Relaxed structures: P63mc CdSe(10-10) on I41/a BaMoO4(101)

4 cells of CdSe(10-10) on 3 of BaMoO4(101), with [2-42-3] along [1-3-1]; the film is strained by −2.1% and −3.2% in the plane and +2.9% along its normal. The learned potential PET-MAD placed the film on the substrate, for up to three pairs of terminations. DFT then relaxed up to 6 Å on each side of the interface, with the rest of the substrate held and the rest of the film rigid, and the same atoms of each slab alone.

The interface (24 Ba, 48 Cd, 24 Mo, 96 O and 48 Se atoms), relaxed in r2SCAN+rVV10:
240
Lattice="8.3823 6.9035 0 -8.3823 6.9035 0 0 0 56" pbc="T T F"
O -3.848 6.778 6.877
O 1.74 6.778 6.877
O 7.328 6.778 6.877
Ba -5.507 8.841 7
Ba 0.081 8.841 7
Ba 5.669 8.841 7
O -2.198 4.451 7.176
O 3.39 4.451 7.176
O 0.596 11.354 7.176
O 0.619 3.23 7.747
O -2.175 10.133 7.747
O 3.413 10.133 7.747
Mo -2.741 5.932 7.949
Mo 2.847 5.932 7.949
Mo 0.053 12.836 7.949
O -6.921 7.007 8.211
O -1.332 7.007 8.211
O 4.256 7.007 8.211
O -1.345 1.824 9.198
O -4.139 8.728 9.198
O 1.449 8.728 9.198
Mo 0 2.98 9.367
Mo -2.794 9.883 9.367
Mo 2.795 9.883 9.367
O -3.488 5.572 9.527
O 2.1 5.572 9.527
O -0.694 12.476 9.527
O -0.658 4.432 10.142
O 4.93 4.432 10.142
O 2.136 11.335 10.142
O 1.326 2.365 10.374
O -1.468 9.268 10.374
O 4.12 9.268 10.374
Ba -5.583 6.988 10.64
Ba 0.005 6.988 10.64
Ba 5.593 6.988 10.64
Ba -2.794 4.136 11.912
Ba 2.794 4.136 11.912
Ba 0 11.039 11.912
O -1.299 1.877 12.155
O -4.093 8.78 12.155
O 1.496 8.78 12.155
O -7.69 6.719 12.404
O -2.102 6.719 12.404
O 3.486 6.719 12.404
O -4.896 5.648 12.878
O 0.692 5.648 12.878
O 6.28 5.648 12.878
Mo 0 1.249 13.189
Mo -2.794 8.153 13.189
Mo 2.794 8.153 13.189
O 1.299 2.437 13.421
O -1.495 9.34 13.421
O 4.093 9.34 13.421
O -1.299 4.079 14.236
O 4.29 4.079 14.236
O 1.496 10.982 14.236
Mo -5.588 5.266 14.467
Mo 0 5.266 14.467
Mo 5.588 5.266 14.467
O -0.692 0.867 14.779
O -3.486 7.771 14.779
O 2.102 7.771 14.779
O -6.28 6.7 15.253
O -0.692 6.7 15.253
O 4.896 6.7 15.253
O -4.29 4.639 15.501
O 1.299 4.639 15.501
O -1.495 11.542 15.501
Ba -2.794 2.38 15.745
Ba 2.794 2.38 15.745
Ba 0 9.284 15.745
Ba -2.794 6.397 17.022
Ba 2.794 6.397 17.022
Ba 0 13.301 17.022
O -1.299 4.138 17.265
O 4.29 4.138 17.265
O 1.495 11.042 17.265
O 0.692 2.078 17.514
O -2.102 8.981 17.514
O 3.486 8.981 17.514
O -4.896 7.91 17.988
O 0.692 7.91 17.988
O 6.28 7.91 17.988
Mo 0 3.511 18.299
Mo -2.794 10.414 18.299
Mo 2.794 10.414 18.299
O -4.29 4.699 18.531
O 1.299 4.699 18.531
O -1.496 11.602 18.531
O -6.887 6.34 19.346
O -1.299 6.34 19.346
O 4.29 6.34 19.346
Mo -5.588 7.528 19.577
Mo 0 7.528 19.577
Mo 5.588 7.528 19.577
O -0.692 3.129 19.889
O -3.486 10.032 19.889
O 2.102 10.032 19.889
O 2.102 2.058 20.363
O -0.692 8.961 20.363
O 4.896 8.961 20.363
O -4.29 6.901 20.611
O 1.299 6.901 20.611
O 6.887 6.901 20.611
Ba -2.794 4.642 20.855
Ba 2.794 4.642 20.855
Ba 0 11.545 20.855
Ba -2.811 8.675 22.123
Ba 2.756 8.696 22.095
Ba 0.029 1.785 22.152
O -6.913 6.455 22.304
O 4.267 6.462 22.261
O -1.358 6.408 22.429
O -2.137 11.28 22.529
O -4.928 4.403 22.593
O 0.677 4.364 22.581
O 3.49 3.128 23.225
O 0.729 10.128 23.232
O -2.066 3.134 23.278
Mo 5.563 5.828 23.293
Mo -5.652 5.826 23.39
Mo 0.001 5.788 23.398
O 1.297 6.99 23.636
O 6.85 7.031 23.598
O -4.39 7.065 23.679
O -1.385 8.701 24.5
O 4.019 8.715 24.454
O 1.466 1.72 24.721
Mo -3.009 2.918 24.76
O 4.835 5.473 24.832
Mo -0.048 9.83 24.793
Mo 2.854 2.829 24.85
O -6.447 5.477 24.896
O -0.641 5.417 24.979
O -3.657 4.451 25.256
O -0.752 11.286 25.433
O 2.224 4.317 25.471
Ba -2.776 6.85 25.726
Ba 2.752 6.855 25.847
Ba 8.11 6.939 25.877
O -4.275 9.141 26.036
O 1.031 9.091 26.05
O -2.116 2.216 26.171
Se 5.23 5.665 28.048
Cd -3.432 10.018 27.972
Cd 1.016 9.716 28.232
Cd -2.912 2.788 28.284
Se 0.982 5.559 28.309
Se 1.076 12.291 28.296
Se -3.142 5.336 28.479
Cd 1.043 3.132 28.974
Se -1.262 8.958 29.346
Se 3.197 8.812 29.421
Cd 3.185 6.162 29.644
Se -5.164 8.793 29.582
Se -0.983 1.699 29.656
Cd -5.285 6.109 29.703
Cd -1.091 6.335 29.698
Cd -1.077 12.77 29.651
Cd -1.083 9.505 31.991
Cd 3.12 9.532 32.005
Cd -1.087 2.689 32.105
Cd 3.136 2.677 32.104
Se -1.063 5.323 32.115
Se 3.124 5.311 32.101
Se -5.268 5.263 32.164
Se -1.081 12.14 32.159
Cd -7.359 6.156 33.413
Cd -3.168 6.156 33.413
Cd 1.023 6.156 33.413
Cd 5.214 6.156 33.413
Se 1.023 1.881 33.458
Se -3.168 8.784 33.458
Se 1.023 8.784 33.458
Se 5.215 8.784 33.458
Se -3.168 5.332 35.92
Se 1.023 5.332 35.92
Se 5.214 5.332 35.92
Se 1.023 12.236 35.92
Cd -3.167 2.704 35.965
Cd 1.024 2.704 35.965
Cd -3.167 9.608 35.965
Cd 1.024 9.608 35.965
Se -1.072 1.881 37.316
Cd -5.264 6.156 37.271
Cd -1.073 6.156 37.271
Cd 3.119 6.156 37.271
Cd 7.31 6.156 37.271
Se -5.263 8.784 37.316
Se -1.072 8.784 37.316
Se 3.119 8.784 37.316
Cd -1.072 2.704 39.824
Cd 3.119 2.704 39.824
Se -5.264 5.332 39.778
Se -1.073 5.332 39.778
Se 3.118 5.332 39.778
Cd -1.072 9.608 39.824
Cd 3.119 9.608 39.824
Se -1.073 12.236 39.778
Cd -7.359 6.156 41.129
Cd -3.168 6.156 41.129
Cd 1.023 6.156 41.129
Cd 5.214 6.156 41.129
Se 1.023 1.881 41.175
Se -3.168 8.784 41.175
Se 1.023 8.784 41.175
Se 5.215 8.784 41.175
Se -3.168 5.332 43.636
Se 1.023 5.332 43.636
Se 5.214 5.332 43.636
Se 1.023 12.236 43.636
Cd -3.167 2.704 43.682
Cd 1.024 2.704 43.682
Cd -3.167 9.608 43.682
Cd 1.024 9.608 43.682
Cd -5.262 6.221 44.918
Cd -1.071 6.221 44.918
Cd 3.12 6.221 44.918
Cd 7.311 6.221 44.918
Se -1.073 1.938 45.079
Se -5.264 8.842 45.079
Se -1.073 8.842 45.079
Se 3.119 8.841 45.079
Se -5.263 5.371 47.423
Se -1.072 5.371 47.423
Se 3.119 5.371 47.423
Se -1.072 12.275 47.423
Cd -1.073 2.693 47.658
Cd 3.119 2.693 47.658
Cd -1.073 9.597 47.658
Cd 3.119 9.597 47.658
Cd -7.358 6.677 48.185
Cd -3.167 6.677 48.185
Cd 1.025 6.677 48.185
Cd 5.216 6.677 48.185
Se 1.022 2.107 49.109
Se -3.169 9.01 49.109
Se 1.022 9.01 49.109
Se 5.213 9.01 49.109

The strained slab of P63mc CdSe(10-10) alone (48 Cd and 48 Se atoms), relaxed in r2SCAN+rVV10:
96
Lattice="8.3823 6.9035 0 -8.3823 6.9035 0 0 0 34.56" pbc="T T F"
Se -3.168 5.576 6.719
Se 1.022 5.576 6.719
Se 5.213 5.577 6.72
Se 1.024 12.479 6.719
Cd -3.17 3.244 7.646
Cd 1.02 3.245 7.647
Cd -3.17 10.149 7.648
Cd 1.021 10.148 7.647
Cd -5.263 6.161 8.168
Cd -1.072 6.162 8.168
Cd 3.119 6.162 8.168
Cd 7.31 6.162 8.168
Se -1.075 1.936 8.407
Se -5.266 8.839 8.406
Se -1.074 8.84 8.407
Se 3.117 8.84 8.407
Se -5.268 5.403 10.746
Se -1.078 5.403 10.747
Se 3.114 5.402 10.747
Se -1.078 12.306 10.747
Cd -1.076 2.783 10.912
Cd 3.116 2.783 10.912
Cd -1.075 9.687 10.912
Cd 3.116 9.687 10.912
Cd -7.364 6.165 12.145
Cd -3.172 6.165 12.145
Cd 1.019 6.165 12.145
Cd 5.21 6.165 12.145
Se 1.019 1.89 12.191
Se -3.172 8.793 12.191
Se 1.019 8.793 12.191
Se 5.21 8.793 12.191
Cd -3.172 2.713 14.698
Cd 1.02 2.713 14.698
Se -3.173 5.341 14.652
Se 1.019 5.341 14.652
Se 5.21 5.341 14.652
Cd -3.172 9.617 14.698
Cd 1.02 9.617 14.698
Se 1.019 12.245 14.652
Se -1.076 1.89 16.049
Cd -5.268 6.165 16.003
Cd -1.077 6.165 16.003
Cd 3.114 6.165 16.003
Cd 7.305 6.165 16.003
Se -5.267 8.793 16.049
Se -1.076 8.793 16.049
Se 3.115 8.793 16.049
Se -5.268 5.341 18.51
Se -1.077 5.341 18.51
Se 3.114 5.341 18.51
Se -1.077 12.245 18.51
Cd -1.076 2.713 18.556
Cd 3.115 2.713 18.556
Cd -1.076 9.617 18.556
Cd 3.115 9.617 18.556
Se 1.019 1.89 19.907
Cd -7.364 6.165 19.861
Cd -3.172 6.165 19.861
Cd 1.019 6.165 19.861
Cd 5.21 6.165 19.861
Se -3.172 8.793 19.907
Se 1.019 8.793 19.907
Se 5.21 8.793 19.907
Cd -3.172 2.713 22.414
Cd 1.02 2.713 22.414
Se -3.173 5.341 22.369
Se 1.019 5.341 22.369
Se 5.21 5.341 22.369
Cd -3.172 9.617 22.414
Cd 1.02 9.617 22.414
Se 1.019 12.245 22.369
Cd -5.267 6.23 23.65
Cd -1.076 6.23 23.65
Cd 3.116 6.23 23.65
Cd 7.307 6.23 23.65
Se -1.077 1.947 23.811
Se -5.268 8.851 23.811
Se -1.077 8.851 23.811
Se 3.114 8.851 23.811
Se -5.268 5.38 26.155
Se -1.076 5.38 26.155
Se 3.115 5.38 26.155
Se -1.076 12.284 26.155
Cd -1.077 2.702 26.39
Cd 3.115 2.702 26.39
Cd -1.077 9.606 26.39
Cd 3.115 9.606 26.39
Cd -7.362 6.686 26.917
Cd -3.171 6.686 26.917
Cd 1.02 6.686 26.917
Cd 5.212 6.686 26.917
Se 1.018 2.116 27.841
Se -3.173 9.019 27.841
Se 1.018 9.019 27.841
Se 5.209 9.019 27.841
